Relaxed point defects in Ge3Te2S (P3m1)

Each is one defect in a periodic cell, named by the atoms that it adds and removes. Nearby atoms may have rearranged, and its site needn't be the most stable one. Unless it was free, the lattice is the bulk crystal's, which may come from another functional.

One S vacancy (Ge27S8Te18, charge +2), loosely relaxed in r2SCAN+rVV10:
53
Lattice="-12.1371 0 0 -6.0686 -10.5111 0 -6.0686 3.5037 10.4767" pbc="T T T"
Ge -14.189 -10.446 0.049
Ge -10.094 -10.446 0.026
Ge -16.171 -7.023 0.035
Ge -12.143 -7.026 0.03
Ge -8.102 -7.024 0.033
Ge -14.108 -3.504 0.018
Ge -10.156 -3.518 0.032
Ge -6.056 -3.409 0.023
Ge -18.203 -10.471 0.069
Te -12.146 -9.367 1.511
Te -8.075 -9.363 1.533
Te -14.147 -5.879 1.505
Te -10.134 -5.89 1.509
Te -6.075 -5.868 1.518
Te -12.139 -2.371 1.507
Te -8.184 -2.323 1.523
Te -3.953 -2.306 1.517
Te -16.216 -9.356 1.55
Ge -14.099 -8.029 3.699
Ge -10.142 -8.03 3.717
Ge -18.198 -7.801 3.671
Ge -16.227 -4.605 3.659
Ge -8.042 -4.6 3.662
Ge -12.113 -4.54 3.693
Ge -14.466 -1.293 3.742
Ge -9.806 -1.269 3.721
Ge -6.07 -1.229 3.688
S -12.131 -6.952 4.739
S -16.17 -6.854 4.716
S -8.095 -6.857 4.713
S -14.275 -3.55 4.736
S -10.006 -3.543 4.74
S -7.959 -0.097 4.739
S -6.08 -3.582 4.824
S -4.206 -0.14 4.766
Ge -14.183 -5.845 6.737
Ge -10.067 -5.834 6.722
Ge -14.072 1.072 6.709
Ge -10.182 1.072 6.72
Ge -6.062 1.11 6.71
Ge -18.191 -5.794 6.77
Ge -8.084 -2.356 6.823
Ge -16.164 -2.349 6.814
Ge -12.121 -2.332 6.767
Te -16.103 2.258 8.139
Te -12.122 -4.705 8.249
Te -8.163 2.25 8.169
Te -20.229 -4.713 8.287
Te -16.164 -4.714 8.288
Te -18.198 -1.192 8.269
Te -14.115 -1.224 8.333
Te -10.144 -1.224 8.342
Te -12.135 2.295 8.264

One S vacancy (Ge27S8Te18, charge -2), relaxed in r2SCAN+rVV10:
53
Lattice="-12.1371 0 0 -6.0686 -10.5111 0 -6.0686 3.5037 10.4767" pbc="T T T"
Ge -12.138 -6.982 0.021
Ge -8.034 -6.968 0.013
Ge -10.119 -3.411 0.022
Ge -2.01 -3.415 0.026
Te -12.145 -9.341 1.44
Te -8.095 -2.291 1.438
Te -4.044 -2.286 1.428
Te -16.235 -9.313 1.524
Te -8.049 -9.324 1.537
Te -14.17 -5.829 1.49
Te -10.126 -5.832 1.488
Te -6.073 -5.834 1.499
Te -12.141 -2.261 1.477
Ge -10.103 -7.964 3.7
Ge -14.122 -7.939 3.706
Ge -16.102 -4.645 3.718
Ge -8.152 -4.646 3.716
Ge -12.127 -4.543 3.675
Ge -14.161 -1.12 3.701
Ge -10.092 -1.146 3.715
Ge -6.073 -1.109 3.68
S -14.173 -3.526 4.746
S -8.087 -0.075 4.723
S -4.064 -0.063 4.718
S -12.138 -6.855 4.788
S -8.317 -6.837 4.842
S -10.089 -3.518 4.759
S -6.098 -3.486 4.761
S -15.935 -6.818 4.868
Ge -12.129 -0.401 5.108
Ge -16.199 -2.27 6.637
Ge -8.043 -2.28 6.637
Ge -10.257 1.145 6.636
Ge -13.993 1.152 6.625
Ge -18.194 -5.8 6.668
Ge -14.21 -5.819 6.653
Ge -10.074 -5.814 6.686
Ge -6.056 1.245 6.688
Ge -12.114 -2.148 6.95
Te -20.193 -4.657 8.181
Te -16.209 -4.654 8.184
Te -18.193 -1.135 8.163
Te -16.19 2.335 8.2
Te -8.085 2.342 8.175
Te -12.135 2.351 8.229
Te -12.141 -4.622 8.309
Te -14.198 -1.106 8.265
Te -10.058 -1.106 8.278
Ge -12.131 -6.894 10.394
Ge -12.14 0.055 10.446
Ge -20.288 -6.927 10.463
Ge -16.118 -6.912 10.452
Ge -10.185 -3.46 10.471

One S vacancy (Ge27S8Te18, charge +1, atomic moments summing to 0.5 μB), loosely relaxed in r2SCAN+rVV10:
53
Lattice="-12.1371 0 0 -6.0686 -10.5111 0 -6.0686 3.5037 10.4767" pbc="T T T"
Ge -18.188 -10.478 0.04
Ge -10.085 -10.461 0.024
Ge -12.14 -7.022 0.045
Ge -8.088 -7.015 0.019
Ge -4.045 -6.992 0.011
Ge -14.115 -3.491 0.037
Ge -14.173 -10.462 0.062
Ge -10.133 -3.5 0.058
Ge -6.149 -3.476 0.05
Te -12.13 -9.37 1.515
Te -8.069 -9.353 1.51
Te -16.197 -9.332 1.516
Te -14.147 -5.873 1.507
Te -10.129 -5.883 1.513
Te -6.077 -5.884 1.526
Te -12.129 -2.357 1.514
Te -3.992 -2.328 1.512
Te -8.186 -2.306 1.575
Ge -14.098 -8.054 3.713
Ge -10.111 -8.044 3.716
Ge -16.231 -4.637 3.664
Ge -12.1 -4.57 3.7
Ge -8.035 -4.596 3.667
Ge -14.462 -1.327 3.7
Ge -6.086 -1.193 3.681
Ge -18.209 -7.951 3.759
Ge -9.958 -1.231 3.83
S -12.112 -6.952 4.739
S -8.091 -6.89 4.732
S -14.274 -3.563 4.726
S -16.163 -6.914 4.752
S -6.071 -3.561 4.793
S -10.016 -3.549 4.763
S -8.004 -0.093 4.755
S -4.178 -0.141 4.771
Ge -14.074 1.116 6.645
Ge -10.162 1.139 6.622
Ge -12.104 -2.315 6.733
Ge -6.058 1.126 6.725
Ge -18.191 -5.802 6.77
Ge -14.166 -5.845 6.753
Ge -10.078 -5.838 6.756
Ge -16.167 -2.334 6.8
Ge -8.076 -2.344 6.799
Te -16.116 2.261 8.163
Te -12.117 2.3 8.208
Te -8.131 2.267 8.183
Te -20.225 -4.71 8.293
Te -16.158 -4.713 8.287
Te -12.12 -4.686 8.274
Te -18.191 -1.183 8.274
Te -14.106 -1.19 8.284
Te -10.133 -1.184 8.266

One S vacancy (Ge27S8Te18, charge -3, atomic moments summing to 0.6 μB), loosely relaxed in r2SCAN+rVV10:
53
Lattice="-12.1371 0 0 -6.0686 -10.5111 0 -6.0686 3.5037 10.4767" pbc="T T T"
Ge -8.009 -6.986 0.008
Ge -10.127 -3.42 0.017
Ge -2.004 -3.42 0.024
Ge -12.14 -6.999 0.058
Te -8.092 -2.305 1.429
Te -4.049 -2.306 1.431
Te -16.219 -9.359 1.517
Te -12.145 -9.367 1.458
Te -8.065 -9.365 1.53
Te -14.176 -5.86 1.518
Te -10.115 -5.86 1.505
Te -6.07 -5.85 1.514
Te -12.141 -2.292 1.483
Ge -14.108 -7.885 3.718
Ge -10.11 -7.916 3.714
Ge -16.078 -4.64 3.741
Ge -8.169 -4.643 3.73
Ge -12.124 -4.486 3.657
Ge -6.074 -1.16 3.688
Ge -14.158 -1.06 3.688
Ge -10.101 -1.086 3.692
S -8.087 -0.155 4.746
S -4.068 -0.126 4.734
S -12.13 -6.843 4.792
S -14.15 -3.522 4.776
S -10.113 -3.51 4.767
S -6.102 -3.542 4.766
S -15.923 -6.797 4.894
S -8.316 -6.815 4.857
Ge -12.127 -0.129 4.97
Ge -8.068 -2.254 6.638
Ge -13.984 1.133 6.621
Ge -10.289 1.137 6.615
Ge -18.197 -5.8 6.678
Ge -14.172 -5.8 6.725
Ge -10.105 -5.791 6.746
Ge -16.175 -2.257 6.651
Ge -12.124 -2.041 6.68
Ge -6.059 1.239 6.708
Te -20.192 -4.664 8.203
Te -16.207 -4.665 8.211
Te -18.195 -1.149 8.17
Te -10.084 -1.137 8.245
Te -16.189 2.318 8.21
Te -12.142 2.323 8.227
Te -8.087 2.32 8.2
Te -14.175 -1.137 8.251
Te -12.13 -4.652 8.403
Ge -12.135 -6.87 10.304
Ge -20.287 -6.933 10.45
Ge -16.12 -6.926 10.449
Ge -12.136 0.036 10.437
Ge -10.201 -3.48 10.468

One Te vacancy (Ge27S9Te17, charge +2), loosely relaxed in r2SCAN+rVV10:
53
Lattice="-12.1371 0 0 -6.0686 -10.5111 0 -6.0686 3.5037 10.4767" pbc="T T T"
Ge -12.143 -6.951 0.038
Ge -10.121 -3.493 0.042
Ge -8.092 -6.959 0.055
Ge -14.168 -3.515 0.114
Ge -6.075 -3.49 0.098
Te -12.155 -9.371 1.41
Te -8.083 -9.384 1.428
Te -10.125 -5.866 1.523
Te -12.146 -2.329 1.491
Te -8.103 -2.315 1.467
Te -14.209 -5.928 1.56
Te -6.034 -5.917 1.56
Te -4.051 -2.364 1.587
Ge -8.052 -4.499 3.646
Ge -10.116 -8.192 3.714
Ge -14.08 -8.11 3.66
Ge -18.311 -8.036 3.662
Ge -12.166 -4.484 3.661
Ge -16.181 -4.299 3.706
Ge -10.115 -1.178 3.729
Ge -14.088 -1.091 3.783
Ge -6.128 -1.1 3.772
S -12.207 -7.074 4.716
S -8.077 -6.993 4.685
S -10.099 -3.419 4.74
S -14.125 -3.38 4.77
S -6.118 -3.379 4.772
S -4.07 -0.058 4.818
S -16.184 -7.308 4.943
S -12.034 -0.278 5.017
S -8.207 -0.238 4.979
Ge -10.1 1.377 6.464
Ge -12.088 -2.244 6.745
Ge -14.166 1.092 6.738
Ge -6.028 1.106 6.715
Ge -18.203 -5.855 6.828
Ge -14.157 -5.863 6.805
Ge -10.117 -5.889 6.768
Ge -16.176 -2.323 6.805
Ge -8.114 -2.256 6.759
Te -16.178 2.225 8.191
Te -20.254 -4.751 8.254
Te -12.127 -4.766 8.274
Te -16.186 -4.73 8.32
Te -18.201 -1.21 8.267
Te -14.148 -1.214 8.274
Te -12.195 2.265 8.332
Te -8.018 2.273 8.316
Te -10.113 -1.309 8.468
Ge -20.099 -7.013 10.218
Ge -12.261 -7.004 10.183
Ge -10.119 -3.394 10.292
Ge -16.17 -6.919 10.453

One Te vacancy (Ge27S9Te17, charge -2), relaxed in r2SCAN+rVV10:
53
Lattice="-12.1371 0 0 -6.0686 -10.5111 0 -6.0686 3.5037 10.4767" pbc="T T T"
Ge -8.032 -7.095 0.023
Ge -12.134 -7.1 0.116
Ge -17.923 -10.363 0.255
Ge -16.075 -7.418 0.394
Te -4.042 -2.345 1.34
Te -5.95 -5.873 1.384
Te -12.093 -2.409 1.419
Te -8.119 -2.225 1.402
Te -8.047 -9.438 1.454
Te -10.051 -5.93 1.514
Te -12.158 -9.376 1.583
Te -14.123 -5.898 1.574
Ge -16.557 -9.242 2.209
Ge -14.453 -7.962 3.53
Ge -10.353 -8.04 3.536
Ge -8.05 -4.608 3.536
Ge -18.027 -7.617 3.578
Ge -16.113 -4.43 3.566
Ge -10.041 -0.98 3.566
Ge -11.948 -4.702 3.677
Ge -14.133 -1.304 3.676
Ge -6.128 -1.31 3.67
S -7.811 -6.964 4.63
S -12.074 -6.913 4.706
S -16.186 -6.695 4.703
S -14.105 -3.588 4.708
S -6.074 -3.585 4.728
S -12.199 -0.37 4.834
S -4.05 -0.396 4.812
S -8.044 -0.329 4.803
S -9.92 -3.815 4.857
Ge -12.073 -2.273 6.5
Ge -8.063 -2.387 6.612
Ge -16.142 -2.275 6.573
Ge -10.025 -5.809 6.744
Ge -14.138 1.086 6.68
Ge -10.041 1.071 6.692
Ge -5.973 1.087 6.718
Ge -18.193 -5.815 6.832
Ge -14.059 -5.845 6.888
Te -14.087 -1.279 8.118
Te -10.086 -1.262 8.142
Te -18.158 -1.269 8.153
Te -12.088 2.214 8.181
Te -8.03 2.195 8.246
Te -20.186 -4.756 8.334
Te -12.028 -4.757 8.303
Te -16.108 -4.727 8.312
Te -16.117 2.187 8.267
Ge -16.223 -6.861 10.424
Ge -16.123 0.116 10.368
Ge -8.064 0.08 10.368
Ge -12.202 0.202 10.373

One Te vacancy (Ge27S9Te17, charge +1, atomic moments summing to 0.5 μB), loosely relaxed in r2SCAN+rVV10:
53
Lattice="-12.1371 0 0 -6.0686 -10.5111 0 -6.0686 3.5037 10.4767" pbc="T T T"
Ge -10.055 -10.415 0.002
Ge -12.149 -6.996 0.04
Ge -10.127 -3.524 0.045
Ge -8.097 -7.002 0.072
Ge -14.164 -3.501 0.085
Ge -6.084 -3.466 0.074
Te -12.181 -9.394 1.426
Te -7.984 -9.386 1.474
Te -14.214 -5.933 1.515
Te -10.137 -5.901 1.538
Te -6.038 -5.91 1.524
Te -12.132 -2.328 1.474
Te -8.129 -2.315 1.456
Te -4.054 -2.377 1.566
Ge -12.162 -4.456 3.634
Ge -8.057 -4.51 3.639
Ge -10.133 -8.163 3.711
Ge -14.111 -8.118 3.687
Ge -18.32 -8.006 3.669
Ge -16.174 -4.396 3.694
Ge -14.132 -1.128 3.742
Ge -10.134 -1.143 3.736
Ge -6.093 -1.134 3.745
S -12.214 -7.094 4.74
S -8.086 -6.955 4.703
S -14.139 -3.43 4.74
S -10.101 -3.394 4.731
S -6.115 -3.435 4.754
S -4.076 -0.126 4.818
S -16.171 -7.24 4.923
S -8.147 -0.238 4.939
S -12.136 -0.308 4.975
Ge -10.089 1.392 6.571
Ge -12.096 -2.257 6.726
Ge -8.115 -2.266 6.732
Ge -6.099 1.12 6.725
Ge -18.199 -5.851 6.826
Ge -14.17 -5.878 6.789
Ge -10.133 -5.912 6.779
Ge -16.18 -2.301 6.78
Ge -14.144 1.109 6.765
Te -16.208 2.216 8.226
Te -20.268 -4.756 8.252
Te -12.133 -4.807 8.302
Te -16.184 -4.731 8.313
Te -18.211 -1.219 8.254
Te -14.149 -1.214 8.263
Te -12.183 2.289 8.324
Te -8.076 2.283 8.255
Te -10.12 -1.259 8.386
Ge -10.137 -3.372 10.237
Ge -20.304 -6.969 10.308
Ge -23.9 -6.803 10.455

One Te vacancy (Ge27S9Te17, charge -1, atomic moments summing to 0.6 μB), relaxed in r2SCAN+rVV10:
53
Lattice="-12.1371 0 0 -6.0686 -10.5111 0 -6.0686 3.5037 10.4767" pbc="T T T"
Ge -10.027 -3.502 0.014
Ge -10.064 -10.32 0.076
Ge -12.097 -7.077 0.137
Ge -8.067 -7.063 0.067
Ge -16.153 -7.129 0.208
Ge -15.5 -9.519 0.77
Te -12.071 -2.282 1.333
Te -4.037 -2.28 1.386
Te -8.072 -2.203 1.361
Te -7.937 -9.377 1.502
Te -6.049 -5.875 1.507
Te -14.167 -5.799 1.469
Te -10.066 -5.894 1.563
Te -12.094 -9.318 1.684
Ge -14.247 -7.72 3.537
Ge -10.283 -8.235 3.622
Ge -12.141 -4.594 3.589
Ge -8.019 -4.616 3.607
Ge -16.137 -4.506 3.623
Ge -18.164 -7.788 3.672
Ge -10.084 -1.384 3.72
Ge -6.095 -1.358 3.713
Ge -14.103 -1.24 3.703
S -12.246 -6.858 4.644
S -7.894 -6.814 4.728
S -16.201 -6.662 4.75
S -10.133 -3.613 4.727
S -14.114 -3.557 4.757
S -6.021 -3.582 4.759
S -4.041 -0.268 4.755
S -12.131 -0.399 4.854
S -8.13 -0.652 4.974
Ge -12.079 -2.294 6.645
Ge -8.097 -2.412 6.72
Ge -16.159 -2.319 6.703
Ge -14.093 1.096 6.681
Ge -10.059 1.099 6.719
Ge -6.095 1.063 6.664
Ge -10.069 -5.918 6.836
Ge -14.142 -5.789 6.825
Ge -18.297 -5.842 6.977
Te -18.204 -1.242 8.183
Te -14.119 -1.204 8.177
Te -10.086 -1.227 8.222
Te -16.248 2.158 8.153
Te -12.07 2.21 8.213
Te -8.063 2.272 8.231
Te -16.181 -4.684 8.313
Te -12.096 -4.747 8.262
Te -20.361 -5.06 8.688
Ge -23.818 -6.905 10.297
Ge -8.066 0.207 10.35
Ge -12.16 0.118 10.466

One Te vacancy (Ge27S9Te17, charge -3, atomic moments summing to 0.6 μB), loosely relaxed in r2SCAN+rVV10:
53
Lattice="-12.1371 0 0 -6.0686 -10.5111 0 -6.0686 3.5037 10.4767" pbc="T T T"
Ge -10.188 -10.468 0.018
Ge -8.032 -7.036 0.02
Ge -14.095 -3.47 0.003
Ge -10.04 -3.406 0.001
Ge -12.112 -7.086 0.08
Ge -6.115 -3.458 0.055
Ge -17.931 -10.424 0.224
Ge -16.101 -7.266 0.222
Te -12.315 -9.454 1.398
Te -8.081 -9.423 1.463
Te -14.121 -5.876 1.502
Te -10.073 -5.909 1.49
Te -6.016 -5.893 1.457
Te -12.084 -2.378 1.515
Te -4.046 -2.362 1.454
Te -8.102 -2.304 1.528
Ge -16.31 -9.262 1.809
Ge -14.215 -8.181 3.532
Ge -9.961 -0.746 3.488
Ge -17.977 -8.19 3.589
Ge -10.071 -8.068 3.598
Ge -8.063 -4.669 3.598
Ge -6.028 -1.081 3.642
Ge -12.068 -4.738 3.715
Ge -16.156 -4.635 3.676
Ge -14.123 -1.087 3.687
S -16.152 -6.999 4.722
S -12.064 -7.024 4.726
S -14.172 -3.61 4.739
S -6.063 -3.596 4.732
S -4.025 -0.082 4.727
S -12.184 0.052 4.698
S -8.004 0.056 4.704
S -8.139 -7.058 4.758
S -10.034 -3.822 4.853
Ge -10.008 -5.817 6.546
Ge -18.192 -5.872 6.682
Ge -14.084 -5.873 6.727
Ge -16.148 -2.355 6.692
Ge -12.064 -2.411 6.703
Ge -8.066 -2.429 6.685
Ge -10.073 1.132 6.74
Ge -14.145 1.167 6.715
Ge -5.96 1.186 6.773
Te -20.186 -4.762 8.212
Te -16.152 -4.741 8.194
Te -12.076 -4.742 8.214
Te -14.108 -1.257 8.179
Te -18.184 -1.235 8.2
Te -10.081 -1.25 8.213
Te -12.127 2.27 8.228
Te -8.047 2.265 8.25
Te -16.114 2.261 8.331

One Ge vacancy (Ge26S9Te18, charge -2), loosely relaxed in r2SCAN+rVV10:
53
Lattice="-12.1371 0 0 -6.0686 -10.5111 0 -6.0686 3.5037 10.4767" pbc="T T T"
Ge -8.035 -7.037 0.019
Ge -4.109 -7.04 0.012
Ge -14.157 -3.464 0.038
Ge -10.125 -3.48 0.044
Ge -6.073 -3.548 0.002
Ge -12.149 -7.072 0.083
Te -8.101 -2.359 1.447
Te -4.051 -2.351 1.442
Te -16.208 -9.371 1.515
Te -12.15 -9.423 1.477
Te -8.086 -9.37 1.503
Te -14.176 -5.906 1.547
Te -10.119 -5.91 1.538
Te -6.072 -5.909 1.541
Te -12.144 -2.328 1.456
Ge -12.117 -4.479 3.637
Ge -8.127 -4.653 3.71
Ge -16.118 -4.645 3.728
Ge -6.082 -1.301 3.728
Ge -10.106 -1.237 3.739
Ge -14.097 -7.793 3.769
Ge -10.123 -7.825 3.77
Ge -14.162 -1.231 3.751
S -12.12 -6.732 4.823
S -6.09 -3.593 4.78
S -14.127 -3.516 4.801
S -10.125 -3.519 4.787
S -8.102 -0.337 4.84
S -4.084 -0.329 4.835
S -15.928 -6.758 4.897
S -8.307 -6.782 4.872
S -12.13 -0.366 4.935
Ge -16.177 -2.271 6.676
Ge -8.076 -2.282 6.672
Ge -12.128 -2.244 6.662
Ge -10.125 1.141 6.653
Ge -6.067 1.148 6.685
Ge -14.141 1.153 6.654
Ge -18.195 -5.841 6.759
Ge -14.178 -5.81 6.8
Ge -10.099 -5.799 6.801
Te -18.199 -1.18 8.198
Te -14.161 -1.172 8.216
Te -10.101 -1.178 8.217
Te -16.187 2.275 8.195
Te -12.139 2.255 8.184
Te -8.094 2.27 8.208
Te -20.185 -4.724 8.298
Te -16.214 -4.721 8.309
Te -12.132 -4.694 8.453
Ge -20.266 -6.947 10.443
Ge -16.152 -6.937 10.429
Ge -12.138 -6.856 10.378

One interstitial S atom (Ge27S10Te18, charge -2), loosely relaxed in r2SCAN+rVV10:
55
Lattice="-12.1371 0 0 -6.0686 -10.5111 0 -6.0686 3.5037 10.4767" pbc="T T T"
Ge -12.163 -7.012 0.03
Ge -7.972 -7.097 0.064
Ge -14.165 -3.548 0.099
Te -15.944 -9.584 0.92
Te -12.124 -9.426 1.384
Te -8.052 -2.321 1.359
Te -8.009 -9.461 1.492
Te -14.214 -5.957 1.536
Te -10.082 -5.894 1.476
Te -12.118 -2.367 1.494
Te -4.065 -2.381 1.467
Te -5.993 -6 1.57
S -17.217 -8.876 3.339
Ge -14.892 -8.232 3.591
Ge -8.246 -4.532 3.634
Ge -10.165 -7.828 3.673
Ge -16.125 -4.553 3.687
Ge -12.069 -4.636 3.668
Ge -10.427 -0.776 3.69
Ge -14.178 -1.31 3.769
Ge -6.088 -1.198 3.773
S -8.328 -6.71 4.728
S -12.02 -6.825 4.798
S -14.109 -3.577 4.787
S -10.164 -3.603 4.846
S -6.104 -3.642 4.846
S -8.17 -0.211 4.793
S -4.034 -0.338 4.87
S -15.898 -6.588 5.064
S -12.306 -0.573 5.188
Ge -18.092 -7.825 5.282
Ge -10.132 -5.798 6.603
Ge -8.112 -2.259 6.614
Ge -6.016 1.148 6.562
Ge -18.177 -5.492 6.691
Ge -16.152 -2.254 6.698
Ge -14.086 -5.809 6.786
Ge -12.127 -2.422 6.787
Ge -13.993 1.071 6.806
Ge -10.068 1.068 6.817
Te -16.142 2.243 8.085
Te -8.028 2.25 8.143
Te -20.189 -4.658 8.213
Te -18.211 -1.163 8.153
Te -16.137 -4.722 8.315
Te -14.149 -1.269 8.325
Te -10.069 -1.257 8.252
Te -11.987 2.123 8.412
Te -12.078 -4.788 8.488
Ge -19.959 -7.019 10.061
Ge -12.155 -7.041 10.279
Ge -10.169 -3.55 10.334
Ge -16.113 -6.966 10.417
Ge -12.138 -0.075 10.459
Ge -16.166 0.068 10.463

One interstitial S atom (Ge27S10Te18, charge -1, atomic moments summing to 0.7 μB), loosely relaxed in r2SCAN+rVV10:
55
Lattice="-12.1371 0 0 -6.0686 -10.5111 0 -6.0686 3.5037 10.4767" pbc="T T T"
Ge -8.018 -7.061 0.047
Ge -12.168 -7.038 0.036
Ge -6.066 -3.551 0.002
Ge -14.162 -3.524 0.082
Te -15.997 -9.525 0.841
Te -12.109 -9.431 1.438
Te -8.079 -2.348 1.41
Te -8.013 -9.404 1.5
Te -14.212 -5.936 1.519
Te -10.127 -5.89 1.477
Te -6.017 -5.943 1.539
Te -4.061 -2.358 1.477
Te -12.132 -2.33 1.467
S -16.974 -9.076 3.275
Ge -14.663 -8.259 3.623
Ge -10.238 -7.809 3.7
Ge -12.092 -4.622 3.676
Ge -8.241 -4.566 3.705
Ge -16.114 -4.537 3.685
Ge -14.158 -1.303 3.777
Ge -6.076 -1.228 3.786
Ge -10.301 -1.001 3.76
S -12.107 -6.796 4.791
S -8.408 -6.722 4.783
S -14.119 -3.565 4.795
S -6.128 -3.63 4.846
S -8.165 -0.199 4.829
S -10.174 -3.61 4.904
S -4.06 -0.332 4.866
S -15.826 -6.614 4.999
Ge -17.981 -7.749 5.066
S -12.254 -0.572 5.146
Ge -10.152 -5.789 6.629
Ge -6.022 1.107 6.623
Ge -16.167 -2.268 6.7
Ge -8.094 -2.322 6.688
Ge -14.122 1.087 6.717
Ge -10.012 1.058 6.719
Ge -14.082 -5.801 6.823
Ge -18.176 -5.581 6.755
Ge -12.138 -2.378 6.788
Te -16.178 2.252 8.12
Te -20.228 -4.688 8.222
Te -18.208 -1.193 8.202
Te -10.089 -1.215 8.248
Te -12.078 2.236 8.197
Te -8.048 2.252 8.16
Te -16.145 -4.716 8.33
Te -14.17 -1.217 8.283
Te -12.095 -4.752 8.47
Ge -13.83 3.356 10.219
Ge -12.22 -7.019 10.258
Ge -10.153 -3.456 10.307
Ge -16.106 -6.946 10.444
Ge -16.195 0.07 10.458

One interstitial S atom (Ge27S10Te18, charge -3, atomic moments summing to 0.6 μB), relaxed in r2SCAN+rVV10:
55
Lattice="-12.1371 0 0 -6.0686 -10.5111 0 -6.0686 3.5037 10.4767" pbc="T T T"
Ge -2.044 -3.498 0.024
Ge -7.969 -7.1 0.06
Ge -12.182 -7.028 0.051
Te -15.931 -9.587 0.893
Te -12.15 -9.452 1.389
Te -4.078 -2.359 1.447
Te -8.066 -2.341 1.374
Te -8.023 -9.453 1.498
Te -14.249 -5.939 1.523
Te -10.114 -5.918 1.48
Te -12.14 -2.377 1.466
Te -5.995 -6.003 1.571
S -17.143 -8.844 3.343
Ge -14.817 -8.213 3.474
Ge -16.121 -4.528 3.642
Ge -10.381 -0.739 3.643
Ge -10.228 -7.807 3.718
Ge -12.075 -4.641 3.669
Ge -8.267 -4.618 3.667
Ge -14.162 -1.327 3.781
Ge -6.128 -1.2 3.78
S -12.081 -6.797 4.817
S -8.426 -6.74 4.808
S -6.127 -3.674 4.84
S -14.113 -3.569 4.796
S -8.212 -0.214 4.803
S -10.171 -3.641 4.861
S -4.063 -0.374 4.869
S -15.771 -6.531 5.004
S -12.27 -0.589 5.158
Ge -17.762 -7.832 5.332
Ge -10.134 -5.806 6.598
Ge -8.14 -2.275 6.614
Ge -6.016 1.148 6.608
Ge -18.175 -5.501 6.653
Ge -16.166 -2.253 6.678
Ge -12.118 -2.427 6.772
Ge -13.973 1.112 6.787
Ge -10.096 1.132 6.83
Ge -14.078 -5.795 6.883
Te -18.234 -1.184 8.139
Te -16.139 2.243 8.101
Te -20.214 -4.692 8.192
Te -8.013 2.253 8.206
Te -16.154 -4.71 8.332
Te -10.087 -1.302 8.273
Te -14.151 -1.248 8.275
Te -12.087 -4.77 8.531
Te -11.984 2.083 8.459
Ge -19.961 -7.058 10.061
Ge -12.17 -7.01 10.283
Ge -10.171 -3.492 10.301
Ge -16.106 -6.942 10.41
Ge -12.146 -0.077 10.451
Ge -16.178 0.047 10.466

One interstitial Te atom (Ge27S9Te19, charge -2), loosely relaxed in r2SCAN+rVV10:
55
Lattice="-12.1371 0 0 -6.0686 -10.5111 0 -6.0686 3.5037 10.4767" pbc="T T T"
Ge -18.074 -10.419 0.054
Ge -14.181 -10.44 0.111
Te -4.107 -2.413 0.982
Te -14.144 -5.884 1.423
Te -10.115 -5.894 1.431
Te -6.118 -5.917 1.394
Te -12.091 -2.35 1.424
Te -12.093 -9.359 1.469
Te -8.058 -9.406 1.452
Te -8.216 -2.321 1.495
Te -16.053 -9.316 1.913
Ge -16.307 -4.276 3.281
Ge -14.394 -1.405 3.504
Ge -5.967 -1.286 3.549
Ge -9.997 -7.903 3.614
Ge -18.089 -7.834 3.639
Ge -8.125 -4.64 3.615
Ge -11.922 -4.775 3.681
Ge -14.567 -7.885 4.074
Ge -9.928 -0.664 4.105
S -16.398 -6.315 4.361
S -14.384 -3.6 4.583
S -11.851 -6.926 4.738
S -8.082 -6.83 4.683
S -6.073 -3.521 4.66
S -12.691 -0.474 4.692
S -4.098 -0.371 4.799
S -7.605 -0.23 4.796
S -10.048 -3.833 4.875
Te -10.357 1.557 5.803
Ge -12.309 -2.308 6.346
Ge -16.205 -2.32 6.547
Ge -14.099 -5.923 6.735
Ge -10.075 -5.749 6.674
Ge -8.022 -2.362 6.653
Ge -14.169 1.142 6.722
Ge -5.933 1.157 6.733
Ge -18.18 -5.998 6.841
Te -14.184 -1.27 8.075
Te -16.146 -4.774 8.162
Te -20.141 -4.692 8.224
Te -12.144 -4.699 8.153
Te -10.248 -1.728 8.245
Te -18.205 -1.226 8.182
Te -16.127 2.267 8.3
Ge -9.959 1.027 8.436
Te -7.62 2.489 8.43
Te -12.438 2.321 8.536
Ge -16.151 -6.82 10.347
Ge -16.182 0.148 10.327
Ge -22.238 -3.572 10.443
Ge -14.15 -3.606 10.432
Ge -18.225 -3.545 10.43
Ge -20.062 -0.071 10.378
Ge -12.375 -0.03 10.381

One interstitial Te atom (Ge27S9Te19, charge -1, atomic moments summing to 0.6 μB), loosely relaxed in r2SCAN+rVV10:
55
Lattice="-12.1371 0 0 -6.0686 -10.5111 0 -6.0686 3.5037 10.4767" pbc="T T T"
Ge -16.17 -7.033 0.017
Ge -18.092 -10.433 0.075
Ge -14.164 -10.442 0.065
Te -4.078 -2.406 0.942
Te -14.134 -5.86 1.428
Te -6.122 -5.87 1.386
Te -12.098 -2.368 1.42
Te -8.159 -2.345 1.425
Te -12.098 -9.385 1.492
Te -8.072 -9.416 1.483
Te -10.12 -5.908 1.458
Te -16.08 -9.352 1.815
Ge -16.281 -4.267 3.327
Ge -14.389 -1.419 3.532
Ge -10.027 -7.924 3.643
Ge -8.122 -4.629 3.635
Ge -5.946 -1.324 3.565
Ge -18.109 -7.826 3.658
Ge -11.978 -4.745 3.697
Ge -14.498 -7.909 4.005
Ge -9.972 -0.726 4.069
S -16.345 -6.339 4.34
S -14.344 -3.618 4.645
S -8.066 -6.847 4.693
S -6.066 -3.561 4.706
S -12.677 -0.483 4.724
S -11.916 -6.934 4.756
S -4.088 -0.352 4.784
S -7.603 -0.299 4.8
S -10.062 -3.812 4.877
Te -10.288 1.499 5.708
Ge -12.294 -2.312 6.388
Ge -16.201 -2.32 6.59
Ge -8.017 -2.344 6.611
Ge -14.095 -5.858 6.736
Ge -10.092 -5.759 6.698
Ge -14.202 1.123 6.699
Ge -5.952 1.133 6.721
Ge -18.205 -5.875 6.789
Te -14.184 -1.259 8.114
Te -20.181 -4.688 8.244
Te -16.146 -4.746 8.178
Te -12.127 -4.717 8.21
Te -10.212 -1.643 8.206
Te -18.206 -1.237 8.19
Te -16.146 2.265 8.319
Ge -10.002 1.094 8.421
Te -7.664 2.475 8.434
Te -12.438 2.373 8.458
Ge -20.036 -0.074 10.348
Ge -12.359 -0.024 10.313
Ge -16.188 0.119 10.326
Ge -16.155 -6.797 10.358
Ge -18.226 -3.56 10.469
Ge -14.162 -3.609 10.471
